Relaxed structures: P42/mnm TiO2(110) on Pbam Ca2SnO4(010)

2 cells of TiO2(110) on 2 of Ca2SnO4(010), with [001] along [100]; the film is strained by +0.7% and −2.8% in the plane and +1.1% along its normal. The learned potential PET-MAD placed the film on the substrate, for up to three pairs of terminations. DFT then relaxed up to 6 Å on each side of the interface, with the rest of the substrate held and the rest of the film rigid, and the same atoms of each slab alone.

The interface (16 Ca, 80 O, 8 Sn and 24 Ti atoms), relaxed in r2SCAN+rVV10:
128
Lattice="0 5.7479 0 -6.5358 0 0 0 0 51.84" pbc="T T F"
O -3.268 1.084 6.615
O 0 1.084 6.615
Sn -4.903 5.712 7.227
Sn -1.635 5.712 7.227
O -3.268 4.421 7.594
O 0 4.421 7.594
Ca -3.268 2.467 8.796
Ca 0 2.467 8.796
O -4.904 0.795 9.051
O -1.635 0.795 9.051
O -4.904 3.655 10.063
O -1.636 3.655 10.063
Ca -3.269 5.342 10.248
Ca -0.001 5.342 10.248
O -3.268 1.569 11.495
O 0 1.569 11.495
Sn -4.902 2.874 11.937
Sn -1.634 2.874 11.937
O -3.268 4.179 12.412
O 0 4.179 12.412
Ca -3.268 0.403 13.695
Ca 0 0.403 13.695
O -4.902 2.088 13.807
O -1.634 2.088 13.807
O -4.902 4.962 14.906
O -1.634 4.962 14.906
Ca -3.268 3.277 15.018
Ca 0 3.277 15.018
O -3.268 1.305 16.302
O 0 1.305 16.302
Sn -4.902 0 16.777
Sn -1.634 0 16.777
O -3.268 4.443 17.252
O 0 4.443 17.252
Ca -3.268 2.471 18.535
Ca 0 2.471 18.535
O -4.902 0.786 18.647
O -1.634 0.786 18.647
O -4.902 3.628 19.698
O -1.635 3.673 19.768
Ca -6.522 5.339 19.836
Ca -3.282 5.339 19.837
O -6.535 1.572 21.153
O -3.269 1.573 21.154
Sn -4.902 2.847 21.592
Sn -1.634 2.961 21.651
O -6.436 4.184 22.029
O -3.369 4.184 22.031
Ca -3.243 0.432 23.279
Ca -0.023 0.43 23.277
O -1.634 2.074 23.455
O -4.903 2.159 23.593
O -1.633 4.869 23.937
Ca -3.156 3.43 24.659
Ca -0.118 3.424 24.662
O -4.906 5.136 25.051
O -1.646 2.473 26.224
O -1.654 5.27 26.348
Ti -4.91 5.309 26.834
O -6.144 1.018 27.228
O -3.684 1.02 27.234
O -6.15 3.813 27.21
O -3.679 3.81 27.216
Ti -1.645 1.003 27.378
Ti -1.645 3.896 27.589
Ti -4.915 2.406 27.748
O -1.646 2.406 28.82
O -1.643 5.316 28.844
O -4.917 2.413 29.515
O -4.915 5.279 29.58
Ti -4.916 0.881 30.791
O -2.933 0.98 30.825
O -0.361 0.98 30.826
Ti -1.646 2.387 30.813
O -2.933 3.845 30.819
O -0.361 3.845 30.819
Ti -1.649 5.269 30.809
Ti -4.916 3.86 30.896
O -4.916 2.412 32.115
O -4.916 5.286 32.115
O -1.645 2.413 32.82
O -1.645 5.287 32.82
O -6.196 0.971 34.109
O -3.632 0.98 34.106
Ti -1.646 0.975 34.108
Ti -4.914 2.413 34.108
O -6.196 3.845 34.109
Ti -1.646 3.849 34.108
O -3.632 3.854 34.106
Ti -4.914 5.287 34.108
O -1.648 2.412 35.396
O -1.648 5.286 35.396
O -4.913 2.413 36.101
O -4.913 5.287 36.101
Ti -4.913 0.975 37.389
O -2.929 0.971 37.39
O -0.365 0.98 37.388
Ti -1.646 2.413 37.389
Ti -4.913 3.849 37.389
O -2.929 3.845 37.39
O -0.365 3.854 37.388
Ti -1.646 5.287 37.389
O -4.916 2.412 38.677
O -4.916 5.286 38.677
O -1.645 2.413 39.382
O -1.645 5.287 39.382
Ti -1.616 0.977 40.581
Ti -1.616 3.851 40.581
O -6.222 0.974 40.684
O -3.602 0.973 40.686
O -6.222 3.848 40.684
O -3.602 3.848 40.686
Ti -4.894 2.412 40.802
Ti -4.894 5.286 40.802
O -1.647 2.413 41.943
O -1.647 5.287 41.943
O -4.918 2.41 42.668
O -4.918 5.284 42.668
Ti -1.648 2.414 43.752
Ti -1.648 5.288 43.752
Ti -4.916 0.983 44.144
O -2.88 0.975 44.087
O -0.419 0.976 44.092
O -2.88 3.849 44.087
Ti -4.916 3.857 44.144
O -0.419 3.85 44.092
O -4.915 2.415 45.242
O -4.915 5.289 45.242

The strained slab of P42/mnm TiO2(110) alone (48 O and 24 Ti atoms), relaxed in r2SCAN+rVV10:
72
Lattice="0 5.7479 0 -6.5358 0 0 0 0 32" pbc="T T F"
O -1.653 2.373 6.518
O -1.652 5.247 6.518
O -6.149 0.936 7.646
O -3.693 0.936 7.644
Ti -1.654 0.936 7.615
O -6.149 3.81 7.646
O -3.693 3.81 7.644
Ti -1.654 3.81 7.616
Ti -4.922 2.373 7.976
Ti -4.921 5.247 7.976
O -1.65 2.374 9.092
O -1.649 5.247 9.093
O -4.916 2.374 9.792
O -4.916 5.248 9.792
Ti -1.6 2.373 10.96
Ti -1.6 5.247 10.959
O -2.954 0.938 11.078
O -0.337 0.938 11.07
O -2.954 3.812 11.078
O -0.337 3.812 11.07
Ti -4.849 0.936 11.158
Ti -4.849 3.81 11.156
O -4.918 2.375 12.364
O -4.918 5.249 12.364
O -1.647 2.375 13.069
O -1.647 5.249 13.069
O -6.198 0.934 14.358
O -3.634 0.942 14.356
Ti -1.647 0.938 14.358
Ti -4.916 2.375 14.358
O -6.198 3.808 14.358
O -3.634 3.816 14.356
Ti -1.647 3.812 14.358
Ti -4.916 5.249 14.358
O -1.65 2.375 15.645
O -1.65 5.249 15.645
O -4.915 2.375 16.351
O -4.915 5.249 16.351
Ti -4.915 0.938 17.639
O -2.93 0.934 17.639
O -0.366 0.942 17.637
Ti -1.648 2.375 17.639
Ti -4.915 3.812 17.639
O -2.93 3.808 17.639
O -0.366 3.816 17.637
Ti -1.648 5.249 17.639
O -4.918 2.375 18.927
O -4.918 5.249 18.927
O -1.647 2.375 19.632
O -1.647 5.249 19.632
Ti -1.618 0.939 20.831
Ti -1.618 3.813 20.831
O -6.223 0.936 20.934
O -3.604 0.936 20.936
O -6.223 3.81 20.934
O -3.604 3.81 20.936
Ti -4.895 2.374 21.052
Ti -4.895 5.248 21.052
O -1.648 2.375 22.193
O -1.648 5.249 22.193
O -4.919 2.373 22.918
O -4.919 5.247 22.918
Ti -1.649 2.377 24.002
Ti -1.649 5.25 24.002
O -2.882 0.937 24.336
O -0.42 0.939 24.341
O -2.882 3.811 24.336
O -0.42 3.812 24.341
Ti -4.917 0.945 24.393
Ti -4.917 3.819 24.393
O -4.917 2.377 25.491
O -4.917 5.251 25.491

The interface (16 Ca, 80 O, 8 Sn and 24 Ti atoms), relaxed in r2SCAN+rVV10:
128
Lattice="0 5.7479 0 -6.5358 0 0 0 0 53.76" pbc="T T F"
O -4.905 3.879 7.433
O -1.637 3.879 7.433
Ca -3.27 5.237 7.669
Ca -0.002 5.237 7.669
O -3.268 1.515 8.738
O 0 1.515 8.738
Sn -4.902 2.851 9.168
Sn -1.634 2.851 9.168
O -3.268 4.139 9.748
O -0.001 4.139 9.748
Ca -6.535 0.41 10.99
Ca -3.267 0.41 10.99
O -4.902 2.075 11.05
O -1.634 2.075 11.05
O -4.903 4.96 12.167
O -1.635 4.96 12.167
Ca -3.268 3.277 12.263
Ca 0 3.277 12.263
O -3.268 1.305 13.547
O 0 1.305 13.547
Sn -4.902 0 14.022
Sn -1.634 0 14.022
O -3.268 4.443 14.497
O 0 4.443 14.497
Ca -3.268 2.471 15.781
Ca 0 2.471 15.781
O -4.902 0.786 15.892
O -1.634 0.786 15.892
O -4.902 3.66 16.992
O -1.634 3.66 16.992
Ca -3.268 5.345 17.103
Ca 0 5.345 17.103
O -3.268 1.569 18.387
O 0 1.569 18.387
Sn -4.902 2.874 18.862
Sn -1.634 2.874 18.862
O -3.268 4.179 19.337
O 0 4.179 19.337
Ca -6.531 0.407 20.626
Ca -3.273 0.407 20.625
O -4.901 2.081 20.703
O -1.634 2.095 20.739
O -4.901 4.861 21.817
Ca -3.255 3.282 21.945
Ca -0.014 3.281 21.947
O -1.636 4.999 21.955
O -6.394 1.285 23.01
O -3.413 1.294 23.024
Sn -4.902 0.051 23.588
Sn -1.633 0.286 23.711
O -6.5 4.745 24.384
O -3.304 4.743 24.383
O -1.625 1.863 24.885
Ca -3.156 2.989 25.838
Ca -0.121 3.008 25.855
O -4.911 1.597 26.34
O -1.648 4.233 27.257
O -1.651 1.488 27.408
Ti -4.913 1.406 28.086
O -6.167 2.92 28.397
O -3.663 2.92 28.402
O -6.159 5.694 28.399
O -3.67 5.694 28.404
Ti -1.646 5.692 28.375
Ti -1.648 2.816 28.752
Ti -4.915 4.321 28.88
O -1.645 1.406 29.935
O -1.646 4.344 29.894
O -4.917 4.319 30.647
O -4.916 1.441 30.682
O -2.932 0.002 31.928
O -0.363 0.001 31.928
Ti -1.645 1.422 31.909
Ti -4.915 2.806 31.918
O -2.93 2.885 31.91
O -0.365 2.885 31.91
Ti -1.649 4.307 31.896
Ti -4.915 0.032 31.98
O -4.916 1.445 33.215
O -4.916 4.319 33.215
O -1.645 1.446 33.92
O -1.645 4.32 33.92
O -6.197 0.004 35.209
O -3.633 0.013 35.207
Ti -1.646 0.009 35.209
Ti -4.915 1.446 35.208
O -6.197 2.878 35.209
O -3.633 2.887 35.207
Ti -1.646 2.882 35.209
Ti -4.915 4.32 35.208
O -1.648 1.445 36.496
O -1.648 4.319 36.496
O -4.913 1.446 37.201
O -4.913 4.32 37.201
Ti -4.914 0.009 38.49
O -2.929 0.004 38.49
O -0.365 0.013 38.488
Ti -1.647 1.446 38.489
Ti -4.914 2.882 38.49
O -2.929 2.878 38.49
O -0.365 2.887 38.488
Ti -1.647 4.32 38.489
O -4.916 1.445 39.777
O -4.916 4.319 39.777
O -1.645 1.446 40.482
O -1.645 4.32 40.482
Ti -1.617 0.01 41.682
Ti -1.617 2.884 41.682
O -6.222 0.007 41.784
O -3.602 0.007 41.787
O -6.222 2.881 41.784
O -3.602 2.881 41.787
Ti -4.894 1.445 41.903
Ti -4.894 4.319 41.903
O -1.647 1.446 43.044
O -1.647 4.32 43.044
O -4.918 1.443 43.769
O -4.918 4.317 43.769
Ti -1.648 1.447 44.853
Ti -1.648 4.321 44.853
Ti -4.916 0.016 45.244
O -2.881 0.008 45.187
O -0.419 0.009 45.192
Ti -4.916 2.89 45.244
O -2.881 2.882 45.187
O -0.419 2.883 45.192
O -4.916 1.448 46.342
O -4.916 4.322 46.342

The interface (16 Ca, 80 O, 8 Sn and 24 Ti atoms), relaxed in r2SCAN+rVV10:
128
Lattice="0 5.7479 0 -6.5358 0 0 0 0 51.84" pbc="T T F"
O -4.902 0.706 6.657
O -1.634 0.706 6.657
Ca -3.267 2.175 6.659
Ca 0.001 2.175 6.659
O -4.902 3.589 7.636
O -1.634 3.589 7.636
Ca -3.267 5.294 7.785
Ca 0.001 5.294 7.785
O -3.269 1.556 9.105
O -0.001 1.556 9.105
Sn -4.902 2.86 9.541
Sn -1.634 2.86 9.541
O -3.268 4.165 10.015
O 0 4.165 10.015
Ca -3.268 0.403 11.298
Ca 0 0.403 11.298
O -4.902 2.088 11.41
O -1.634 2.088 11.41
O -4.902 4.962 12.509
O -1.634 4.962 12.509
Ca -3.268 3.277 12.621
Ca 0 3.277 12.621
O -3.268 1.305 13.904
O 0 1.305 13.904
Sn -4.902 0 14.379
Sn -1.634 0 14.379
O -3.268 4.443 14.855
O 0 4.443 14.855
Ca -3.268 2.471 16.138
Ca 0 2.471 16.138
O -4.902 0.786 16.25
O -1.634 0.786 16.25
O -4.902 3.66 17.349
O -1.634 3.66 17.349
Ca -3.268 5.345 17.461
Ca 0 5.345 17.461
O -3.268 1.569 18.744
O 0 1.569 18.744
Sn -4.902 2.874 19.22
Sn -1.634 2.874 19.22
O -3.262 4.179 19.654
O -0.006 4.179 19.657
Ca -3.254 0.399 20.911
Ca -0.013 0.4 20.915
O -4.901 2.086 21.093
O -1.634 2.097 21.094
O -4.897 4.951 22.034
O -1.638 4.958 22.155
Ca -3.265 3.269 22.364
Ca -0.001 3.272 22.361
O -3.263 1.308 23.579
O -0.001 1.306 23.57
Sn -4.901 0.031 23.846
Sn -1.632 0.018 24.012
O -6.466 4.596 24.454
O -3.337 4.605 24.481
O -1.582 0.4 26.203
O -1.576 3.26 26.27
O -6.06 1.826 27.357
O -3.593 1.827 27.381
Ti -1.555 1.843 27.369
O -6.066 4.716 27.422
Ti -1.554 4.672 27.367
O -3.584 4.715 27.455
Ti -4.824 0.395 27.707
Ti -4.825 3.277 27.656
O -1.55 0.4 28.807
O -1.55 3.27 28.81
O -4.838 0.405 29.522
O -4.835 3.264 29.496
Ti -1.529 0.398 30.677
Ti -1.524 3.271 30.716
O -2.865 1.836 30.791
O -0.257 1.837 30.795
O -2.867 4.708 30.787
O -0.255 4.707 30.791
Ti -4.781 1.839 30.865
Ti -4.782 4.706 30.863
O -4.832 0.398 32.078
O -4.832 3.272 32.078
O -1.562 0.398 32.784
O -1.562 3.272 32.784
Ti -4.831 0.398 34.072
O -6.113 1.831 34.072
O -3.549 1.839 34.07
Ti -1.562 1.835 34.072
Ti -4.831 3.272 34.072
O -6.113 4.705 34.072
O -3.549 4.713 34.07
Ti -1.562 4.709 34.072
O -1.565 0.398 35.359
O -1.565 3.272 35.359
O -4.83 0.398 36.065
O -4.83 3.272 36.065
Ti -1.563 0.398 37.353
Ti -4.83 1.835 37.353
O -2.845 1.831 37.353
O -0.281 1.839 37.351
Ti -1.563 3.272 37.353
Ti -4.83 4.709 37.353
O -2.845 4.705 37.353
O -0.281 4.713 37.351
O -4.832 0.398 38.641
O -4.832 3.272 38.641
O -1.562 0.398 39.346
O -1.562 3.272 39.346
Ti -1.533 1.836 40.545
Ti -1.533 4.71 40.545
O -6.138 1.834 40.648
O -3.518 1.833 40.65
O -6.138 4.708 40.648
O -3.518 4.707 40.65
Ti -4.81 0.398 40.766
Ti -4.81 3.272 40.766
O -1.563 0.398 41.907
O -1.563 3.272 41.907
O -4.834 0.396 42.632
O -4.834 3.27 42.632
Ti -1.564 0.4 43.716
Ti -1.564 3.274 43.716
Ti -4.832 1.842 44.107
O -2.797 1.835 44.05
O -0.335 1.836 44.055
Ti -4.832 4.716 44.107
O -2.797 4.709 44.05
O -0.335 4.71 44.055
O -4.832 0.401 45.205
O -4.832 3.274 45.205
